Relaxed structures from a DFT study of the fcc Cu(111) / 4 atomic planes of hcp Re(0001) / fcc Cu(111) junction

They can include metastable forms and reference structures, such as a clean host or a free molecule. Learned potentials proposed many of the starting structures, and made any amorphous part.

The stack (Cu158Re52), relaxed in r2SCAN under constraints:
210
Lattice="10.0573 0 0 -5.0287 8.7099 0 0 0 41" pbc="T T F"
Cu 0 1.452 6.5
Cu 2.514 1.452 6.5
Cu 5.029 1.452 6.5
Cu 7.543 1.452 6.5
Cu -1.257 3.629 6.5
Cu 1.257 3.629 6.5
Cu 3.772 3.629 6.5
Cu 6.286 3.629 6.5
Cu -2.514 5.807 6.5
Cu 0 5.807 6.5
Cu 2.514 5.807 6.5
Cu 5.029 5.807 6.5
Cu -3.772 7.984 6.5
Cu -1.257 7.984 6.5
Cu 1.257 7.984 6.5
Cu 3.772 7.984 6.5
Cu 1.257 0.726 8.573
Cu 3.772 0.726 8.573
Cu 6.286 0.726 8.573
Cu 8.8 0.726 8.573
Cu 0 2.903 8.573
Cu 2.514 2.903 8.573
Cu 5.029 2.903 8.573
Cu 7.543 2.903 8.573
Cu -1.257 5.081 8.573
Cu 1.257 5.081 8.573
Cu 3.772 5.081 8.573
Cu 6.286 5.081 8.573
Cu -2.514 7.258 8.573
Cu 0 7.258 8.573
Cu 2.514 7.258 8.573
Cu 5.029 7.258 8.573
Cu 0.011 0.011 10.636
Cu 7.553 0.011 10.64
Cu -1.262 2.186 10.64
Cu 1.253 2.178 10.639
Cu 3.762 2.163 10.639
Cu 6.268 2.172 10.639
Cu 2.513 4.345 10.639
Cu 7.53 4.344 10.632
Cu 0.005 4.353 10.638
Cu 5.011 4.352 10.635
Cu -1.251 6.511 10.635
Cu 1.27 6.525 10.639
Cu 3.772 6.542 10.633
Cu 6.286 6.528 10.629
Cu -2.502 8.698 10.632
Cu 0.009 8.689 10.64
Cu 2.462 1.41 12.709
Cu 4.983 1.38 12.714
Cu -0.031 1.477 12.726
Cu 7.512 1.512 12.712
Cu 1.256 3.622 12.724
Cu 3.757 3.577 12.724
Cu 6.233 3.643 12.708
Cu -1.262 3.682 12.708
Cu -2.542 5.789 12.699
Cu 0.043 5.811 12.724
Cu 2.568 5.772 12.71
Cu 5.034 5.822 12.7
Cu -1.255 7.918 12.709
Cu -3.752 7.958 12.699
Cu 1.334 7.971 12.712
Cu 3.821 8.006 12.711
Cu 8.647 0.741 14.745
Cu 5.081 2.75 14.746
Cu 0.1 7.384 14.744
Cu 0.973 0.492 14.779
Cu 3.505 0.536 14.76
Cu 6.289 0.727 14.757
Cu 2.457 2.782 14.803
Cu -0.076 3.002 14.803
Cu 7.516 3.215 14.759
Cu 4.097 4.939 14.779
Cu 1.376 5.09 14.802
Cu -1.311 5.443 14.778
Cu 6.28 6.528 14.781
Cu 2.792 7.121 14.758
Re 5.904 4.937 16.875
Re -2.199 7.014 16.871
Re 5.082 7.663 16.872
Re 4.771 0.292 16.972
Re 2.082 0.985 17.006
Re -0.641 1.619 16.997
Re 6.656 2.26 16.972
Re 3.941 3.002 16.998
Re 1.254 3.631 17.016
Re -1.456 4.24 17.002
Re 3.133 5.676 17.004
Re 0.459 6.278 16.997
Re 2.39 8.346 16.971
Re -1.094 5.87 19.049
Re 6.279 6.539 18.965
Re 0.489 0.486 19.052
Re 7.832 1.181 19.073
Re 5.111 1.849 19.078
Re 2.415 2.517 19.104
Re -0.298 3.186 19.098
Re 7.035 3.865 19.054
Re 4.358 4.548 19.052
Re 1.64 5.2 19.098
Re 3.587 7.219 19.058
Re 0.865 7.87 19.075
Re -1.842 8.531 19.059
Re 4.716 0.27 21.4
Re 2.025 0.967 21.401
Re -0.681 1.627 21.39
Re 6.668 2.284 21.386
Re 3.979 2.958 21.404
Re 1.267 3.634 21.407
Re -1.456 4.306 21.368
Re 5.901 4.981 21.375
Re 3.201 5.638 21.391
Re 0.469 6.304 21.389
Re -2.248 6.986 21.378
Re 5.122 7.666 21.383
Re 2.401 8.318 21.393
Re 0.441 0.558 23.495
Re 7.843 1.162 23.498
Re 5.17 1.773 23.489
Re 2.456 2.575 23.499
Re -0.286 3.237 23.474
Re 7.065 3.836 23.457
Re 4.392 4.522 23.497
Re 1.659 5.232 23.501
Re -1.111 5.866 23.469
Re 6.229 6.531 23.49
Re 3.568 7.213 23.487
Re 0.854 7.832 23.498
Re -1.92 8.517 23.484
Cu 7.174 2.322 25.73
Cu -1.529 4.364 25.687
Cu 5.958 4.481 25.735
Cu -2.594 6.573 25.745
Cu 2.226 6.609 25.74
Cu 6.08 0.202 25.798
Cu -0.332 2.046 25.754
Cu 0.883 4.246 25.756
Cu 3.283 4.404 25.797
Cu 4.741 6.516 25.752
Cu -0.151 6.618 25.758
Cu -3.934 8.558 25.835
Cu 3.538 8.683 25.752
Cu 3.664 0.109 25.915
Cu 2.127 2.051 25.927
Cu 4.599 2.392 25.856
Cu 8.461 1.471 27.831
Cu -0.307 3.613 27.835
Cu 7.249 3.693 27.823
Cu -1.484 5.822 27.833
Cu 1.004 5.798 27.83
Cu 3.489 5.852 27.848
Cu 6.041 5.879 27.827
Cu 2.234 8.014 27.846
Cu 0.923 1.429 27.922
Cu 5.973 1.532 27.869
Cu 2.206 3.632 27.891
Cu 4.733 3.732 27.885
Cu -2.738 8.006 27.901
Cu -0.222 8.002 27.904
Cu 4.742 8 27.859
Cu 3.489 1.5 27.954
Cu -0.31 0.746 29.95
Cu 7.246 0.749 29.93
Cu -1.551 2.926 29.922
Cu 0.965 2.921 29.947
Cu 6.004 2.943 29.937
Cu -2.787 5.113 29.92
Cu -0.273 5.091 29.923
Cu 2.241 5.102 29.936
Cu 4.758 5.129 29.939
Cu -4.05 7.291 29.936
Cu -1.524 7.271 29.948
Cu 0.989 7.264 29.943
Cu 3.487 7.284 29.936
Cu 2.227 0.748 29.966
Cu 4.752 0.747 29.96
Cu 3.494 2.942 29.963
Cu 0.976 0.019 32.007
Cu 3.49 0.019 32.007
Cu 6.004 0.019 32.007
Cu 8.519 0.019 32.007
Cu -0.281 2.196 32.007
Cu 2.233 2.196 32.007
Cu 4.747 2.196 32.007
Cu 7.262 2.196 32.007
Cu -1.539 4.374 32.007
Cu 0.976 4.374 32.007
Cu 3.49 4.374 32.007
Cu 6.004 4.374 32.007
Cu -2.796 6.551 32.007
Cu -0.281 6.551 32.007
Cu 2.233 6.551 32.007
Cu 4.747 6.551 32.007
Cu 0.976 1.47 34.079
Cu 3.49 1.47 34.079
Cu 6.004 1.47 34.079
Cu 8.519 1.47 34.079
Cu -0.281 3.648 34.079
Cu 2.233 3.648 34.079
Cu 4.747 3.648 34.079
Cu 7.262 3.648 34.079
Cu -1.539 5.825 34.079
Cu 0.976 5.825 34.079
Cu 3.49 5.825 34.079
Cu 6.004 5.825 34.079
Cu -2.796 8.003 34.079
Cu -0.281 8.003 34.079
Cu 2.233 8.003 34.079
Cu 4.747 8.003 34.079

The stack (Cu158Re52), relaxed in r2SCAN under constraints:
210
Lattice="10.0573 0 0 -5.0287 8.7099 0 0 0 41" pbc="T T F"
Cu 0 1.452 6.5
Cu 2.514 1.452 6.5
Cu 5.029 1.452 6.5
Cu 7.543 1.452 6.5
Cu -1.257 3.629 6.5
Cu 1.257 3.629 6.5
Cu 3.772 3.629 6.5
Cu 6.286 3.629 6.5
Cu -2.514 5.807 6.5
Cu 0 5.807 6.5
Cu 2.514 5.807 6.5
Cu 5.029 5.807 6.5
Cu -3.772 7.984 6.5
Cu -1.257 7.984 6.5
Cu 1.257 7.984 6.5
Cu 3.772 7.984 6.5
Cu 1.257 0.726 8.573
Cu 3.772 0.726 8.573
Cu 6.286 0.726 8.573
Cu 8.8 0.726 8.573
Cu 0 2.903 8.573
Cu 2.514 2.903 8.573
Cu 5.029 2.903 8.573
Cu 7.543 2.903 8.573
Cu -1.257 5.081 8.573
Cu 1.257 5.081 8.573
Cu 3.772 5.081 8.573
Cu 6.286 5.081 8.573
Cu -2.514 7.258 8.573
Cu 0 7.258 8.573
Cu 2.514 7.258 8.573
Cu 5.029 7.258 8.573
Cu 2.517 0.008 10.636
Cu 1.248 2.189 10.641
Cu 3.758 2.189 10.634
Cu 6.276 2.164 10.641
Cu 8.789 2.156 10.641
Cu -0.013 4.345 10.635
Cu 5.028 4.35 10.647
Cu 7.535 4.33 10.633
Cu 2.511 4.362 10.642
Cu -3.76 6.522 10.641
Cu -1.259 6.525 10.631
Cu 1.26 6.526 10.631
Cu 3.792 6.529 10.634
Cu -5.009 8.703 10.642
Cu 0.001 8.707 10.631
Cu 2.525 8.694 10.636
Cu -0.001 1.441 12.705
Cu 4.954 1.447 12.697
Cu 7.489 1.401 12.729
Cu 2.471 1.477 12.712
Cu -1.269 3.563 12.712
Cu 6.258 3.584 12.73
Cu 1.248 3.684 12.73
Cu 3.752 3.659 12.73
Cu -2.484 5.729 12.697
Cu 0.006 5.816 12.691
Cu 5.071 5.791 12.73
Cu 2.555 5.856 12.697
Cu -3.709 7.947 12.73
Cu -1.243 7.957 12.691
Cu 1.238 7.969 12.693
Cu 3.825 7.992 12.713
Cu 3.546 0.583 14.739
Cu -1.034 4.939 14.741
Cu 2.519 7.508 14.744
Cu 1.182 0.636 14.781
Cu 5.959 0.641 14.76
Cu 8.767 0.822 14.783
Cu 7.484 2.827 14.793
Cu 0.105 2.87 14.783
Cu 4.9 2.868 14.831
Cu 2.484 2.972 14.794
Cu 6.366 4.973 14.833
Cu 3.812 5.192 14.83
Cu 1.357 5.391 14.761
Cu -2.287 6.999 14.759
Cu 5.118 7.232 14.797
Re -0.006 7.246 16.865
Re 7.037 0.532 17.023
Re 4.318 1.243 17.037
Re 1.544 1.894 17.023
Re -1.175 2.555 17.026
Re 0.718 4.505 17.018
Re -1.997 5.28 17.039
Re 2.694 6.504 17.044
Re -2.749 7.987 17.017
Re 4.637 8.577 17.028
Re 6.207 3.244 17.06
Re 3.486 3.873 17.057
Re 5.383 5.912 17.065
Re 5.422 0.075 19.081
Re 2.719 0.779 19.118
Re -0.008 1.433 19.126
Re 7.341 2.094 19.14
Re 4.64 2.777 19.14
Re 1.915 3.459 19.127
Re -0.801 4.127 19.123
Re 6.568 4.797 19.146
Re 1.128 6.136 19.082
Re -1.537 6.819 19.075
Re -4.254 7.476 19.141
Re 3.089 8.119 19.133
Re 3.852 5.461 19.154
Re 4.26 1.212 21.417
Re 1.545 1.876 21.424
Re -1.145 2.546 21.448
Re 6.197 3.214 21.444
Re 3.472 3.895 21.431
Re 0.772 4.579 21.43
Re -1.937 5.239 21.445
Re -0.005 7.264 21.438
Re -2.72 7.906 21.43
Re 6.984 0.537 21.489
Re 5.394 5.893 21.452
Re 2.69 6.597 21.489
Re 4.62 8.563 21.496
Re 5.418 0.168 23.527
Re 2.729 0.76 23.506
Re 0.052 1.392 23.532
Re 4.627 2.8 23.513
Re 1.906 3.428 23.511
Re -0.77 4.117 23.544
Re 6.569 4.779 23.548
Re 3.794 5.429 23.534
Re 1.075 6.141 23.548
Re -1.553 6.805 23.543
Re 7.394 2.168 23.553
Re -4.225 7.395 23.553
Re 3.09 8.136 23.706
Cu 4.304 1.48 25.741
Cu 1.75 1.701 25.738
Cu 3.216 3.804 25.74
Cu 6.76 1.28 25.81
Cu -0.907 1.734 25.831
Cu 5.632 3.698 25.776
Cu -2.047 3.803 25.788
Cu 0.63 3.846 25.778
Cu -0.652 5.852 25.788
Cu -3.124 6.037 25.79
Cu 2.156 6.029 25.81
Cu 4.57 6.089 25.83
Cu 0.57 7.874 25.827
Cu -2.029 8.151 25.774
Cu -4.682 8.383 25.812
Cu 3.046 0.882 27.841
Cu 4.365 3.014 27.841
Cu 6.869 2.989 27.841
Cu 1.859 3.089 27.841
Cu 0.628 5.272 27.841
Cu -3.259 7.436 27.841
Cu 5.562 0.816 27.874
Cu 0.543 0.943 27.874
Cu 8.111 0.857 27.88
Cu -0.671 3.11 27.86
Cu -1.939 5.232 27.866
Cu 3.163 5.226 27.873
Cu 5.646 5.195 27.858
Cu -0.736 7.391 27.857
Cu 1.851 7.414 27.877
Cu 4.332 7.425 27.88
Cu 4.326 0.143 29.936
Cu 6.858 0.147 29.939
Cu 9.377 0.147 29.94
Cu 1.821 0.151 29.93
Cu 0.583 2.343 29.937
Cu 3.09 2.323 29.923
Cu 5.606 2.31 29.929
Cu 8.131 2.328 29.936
Cu -0.671 4.517 29.93
Cu 1.842 4.509 29.929
Cu 4.36 4.483 29.936
Cu 6.87 4.483 29.93
Cu -1.959 6.68 29.929
Cu 0.564 6.688 29.935
Cu 3.089 6.676 29.939
Cu 5.601 6.665 29.935
Cu -0.682 1.592 31.998
Cu 1.833 1.592 31.998
Cu 4.347 1.592 31.998
Cu 6.861 1.592 31.998
Cu -1.939 3.769 31.998
Cu 0.575 3.769 31.998
Cu 3.09 3.769 31.998
Cu 5.604 3.769 31.998
Cu -3.196 5.947 31.998
Cu -0.682 5.947 31.998
Cu 1.833 5.947 31.998
Cu 4.347 5.947 31.998
Cu -4.453 8.124 31.998
Cu -1.939 8.124 31.998
Cu 0.575 8.124 31.998
Cu 3.09 8.124 31.998
Cu 0.575 0.866 34.071
Cu 3.09 0.866 34.071
Cu 5.604 0.866 34.071
Cu 8.118 0.866 34.071
Cu -0.682 3.044 34.071
Cu 1.833 3.044 34.071
Cu 4.347 3.044 34.071
Cu 6.861 3.044 34.071
Cu -1.939 5.221 34.071
Cu 0.575 5.221 34.071
Cu 3.09 5.221 34.071
Cu 5.604 5.221 34.071
Cu -3.196 7.398 34.071
Cu -0.682 7.398 34.071
Cu 1.833 7.398 34.071
Cu 4.347 7.398 34.071

One of the parted halves (Cu80Re52), relaxed in r2SCAN with the first 32 atoms held:
132
Lattice="10.0573 0 0 -5.0287 8.7099 0 0 0 41" pbc="T T F"
Cu 0 1.452 6.5
Cu 2.514 1.452 6.5
Cu 5.029 1.452 6.5
Cu 7.543 1.452 6.5
Cu -1.257 3.629 6.5
Cu 1.257 3.629 6.5
Cu 3.772 3.629 6.5
Cu 6.286 3.629 6.5
Cu -2.514 5.807 6.5
Cu 0 5.807 6.5
Cu 2.514 5.807 6.5
Cu 5.029 5.807 6.5
Cu -3.772 7.984 6.5
Cu -1.257 7.984 6.5
Cu 1.257 7.984 6.5
Cu 3.772 7.984 6.5
Cu 1.257 0.726 8.573
Cu 3.772 0.726 8.573
Cu 6.286 0.726 8.573
Cu 8.8 0.726 8.573
Cu 0 2.903 8.573
Cu 2.514 2.903 8.573
Cu 5.029 2.903 8.573
Cu 7.543 2.903 8.573
Cu -1.257 5.081 8.573
Cu 1.257 5.081 8.573
Cu 3.772 5.081 8.573
Cu 6.286 5.081 8.573
Cu -2.514 7.258 8.573
Cu 0 7.258 8.573
Cu 2.514 7.258 8.573
Cu 5.029 7.258 8.573
Cu 1.248 2.175 10.634
Cu 3.774 2.161 10.644
Cu 6.286 2.174 10.643
Cu 8.783 2.191 10.63
Cu 5.02 4.327 10.634
Cu 7.535 4.36 10.65
Cu -1.244 6.533 10.644
Cu 3.769 6.506 10.627
Cu 6.287 6.52 10.619
Cu -2.497 8.706 10.618
Cu 0.025 8.705 10.642
Cu 2.522 8.704 10.64
Cu 5.025 8.706 10.613
Cu 2.507 4.333 10.655
Cu -0.008 4.357 10.658
Cu 1.266 6.521 10.658
Cu -3.752 7.986 12.626
Cu 2.482 1.448 12.692
Cu 5.041 1.446 12.733
Cu 7.527 1.435 12.718
Cu -0.071 1.456 12.66
Cu 1.205 3.612 12.746
Cu 3.754 3.573 12.748
Cu 6.285 3.615 12.734
Cu -1.296 3.657 12.749
Cu 2.529 5.737 12.743
Cu 5.049 5.738 12.669
Cu -2.486 5.846 12.714
Cu 3.792 7.917 12.671
Cu -1.201 8.016 12.701
Cu 0.022 5.817 12.757
Cu 1.311 7.956 12.751
Cu 5.179 7.144 14.648
Cu 8.702 0.515 14.738
Cu 1.074 0.735 14.661
Cu -2.435 7.466 14.736
Cu 6.244 0.681 14.824
Cu 3.691 0.896 14.787
Cu 7.516 2.816 14.824
Cu -0.164 2.853 14.829
Cu 2.363 2.903 14.822
Cu 5.07 2.915 14.841
Cu 3.897 4.983 14.814
Cu 6.467 5.094 14.783
Cu 2.626 7.064 14.831
Cu 0.057 7.317 14.846
Cu 1.244 5.037 14.891
Cu -1.208 5.19 14.852
Re 1.7 0.665 17.088
Re 9.008 1.404 17.086
Re 6.268 2.026 17.087
Re 3.597 2.683 17.084
Re 0.905 3.37 17.112
Re -1.857 4.005 17.085
Re 5.446 4.679 17.084
Re 2.763 5.401 17.107
Re 0.066 6.016 17.12
Re -2.666 6.622 17.094
Re 4.662 7.425 17.089
Re 1.98 8.094 17.088
Re -0.68 8.676 17.082
Re 0.091 0.238 19.176
Re 7.443 0.913 19.188
Re 4.721 1.558 19.187
Re 2.02 2.228 19.191
Re -0.689 2.918 19.194
Re 6.644 3.59 19.188
Re 3.934 4.25 19.192
Re 1.238 4.921 19.21
Re -1.478 5.587 19.198
Re 5.858 6.268 19.181
Re 3.169 6.943 19.19
Re 0.469 7.601 19.197
Re -2.244 8.25 19.181
Re 4.343 0.008 21.514
Re 1.637 0.674 21.509
Re 8.986 1.346 21.513
Re 6.278 2.017 21.513
Re 3.571 2.685 21.515
Re 0.863 3.354 21.515
Re -1.847 4.027 21.516
Re 5.504 4.697 21.513
Re 2.797 5.367 21.514
Re 0.088 6.038 21.516
Re -2.622 6.707 21.511
Re 4.731 7.378 21.508
Re 2.023 8.049 21.515
Re 0.087 0.229 23.576
Re 7.437 0.901 23.579
Re 4.729 1.57 23.58
Re 2.02 2.237 23.579
Re -0.69 2.909 23.579
Re 6.661 3.581 23.58
Re 3.955 4.247 23.578
Re 1.247 4.919 23.579
Re -1.462 5.592 23.58
Re 5.889 6.26 23.577
Re 3.183 6.929 23.578
Re 0.475 7.603 23.58
Re -2.234 8.27 23.578

One of the parted halves (Cu80), relaxed in r2SCAN with the first 32 atoms held:
80
Lattice="10.0573 0 0 -5.0287 8.7099 0 0 0 41" pbc="T T F"
Cu 1.399 0.472 32.134
Cu 3.913 0.472 32.134
Cu 6.427 0.472 32.134
Cu 8.942 0.472 32.134
Cu 0.142 2.65 32.134
Cu 2.656 2.65 32.134
Cu 5.17 2.65 32.134
Cu 7.685 2.65 32.134
Cu -1.116 4.827 32.134
Cu 1.399 4.827 32.134
Cu 3.913 4.827 32.134
Cu 6.427 4.827 32.134
Cu -2.373 7.005 32.134
Cu 0.142 7.005 32.134
Cu 2.656 7.005 32.134
Cu 5.17 7.005 32.134
Cu 1.399 1.924 34.207
Cu 3.913 1.924 34.207
Cu 6.427 1.924 34.207
Cu 8.942 1.924 34.207
Cu 0.142 4.101 34.207
Cu 2.656 4.101 34.207
Cu 5.17 4.101 34.207
Cu 7.685 4.101 34.207
Cu -1.116 6.279 34.207
Cu 1.399 6.279 34.207
Cu 3.913 6.279 34.207
Cu 6.427 6.279 34.207
Cu -2.373 8.456 34.207
Cu 0.142 8.456 34.207
Cu 2.656 8.456 34.207
Cu 5.17 8.456 34.207
Cu 8.942 0.475 25.949
Cu 1.398 0.475 25.951
Cu 3.913 0.474 25.952
Cu 6.428 0.475 25.951
Cu 0.14 2.652 25.95
Cu 2.655 2.651 25.952
Cu 5.169 2.652 25.951
Cu 7.685 2.652 25.951
Cu -1.116 4.829 25.953
Cu 1.399 4.829 25.951
Cu 3.912 4.829 25.951
Cu 6.427 4.829 25.953
Cu -2.373 7.007 25.954
Cu 0.142 7.007 25.953
Cu 2.657 7.007 25.95
Cu 5.17 7.006 25.95
Cu -1.116 1.934 28.003
Cu 1.398 1.934 28.003
Cu 3.912 1.934 28.003
Cu 6.427 1.935 28.003
Cu -2.373 4.111 28.004
Cu 0.142 4.112 28.003
Cu 2.656 4.111 28.004
Cu 5.169 4.112 28.003
Cu -3.63 6.289 28.004
Cu -1.116 6.289 28.004
Cu 1.399 6.29 28.003
Cu 3.913 6.289 28.003
Cu -4.888 8.466 28.002
Cu -2.373 8.467 28.004
Cu 0.141 8.467 28.003
Cu 2.656 8.467 28.002
Cu 0.141 1.203 30.069
Cu 2.656 1.203 30.069
Cu 5.17 1.203 30.069
Cu 7.684 1.203 30.069
Cu -1.116 3.38 30.069
Cu 1.399 3.38 30.069
Cu 3.913 3.381 30.069
Cu 6.427 3.381 30.069
Cu -2.373 5.558 30.07
Cu 0.142 5.558 30.069
Cu 2.656 5.558 30.069
Cu 5.17 5.558 30.069
Cu -3.63 7.736 30.069
Cu -1.115 7.736 30.069
Cu 1.399 7.736 30.069
Cu 3.913 7.735 30.069
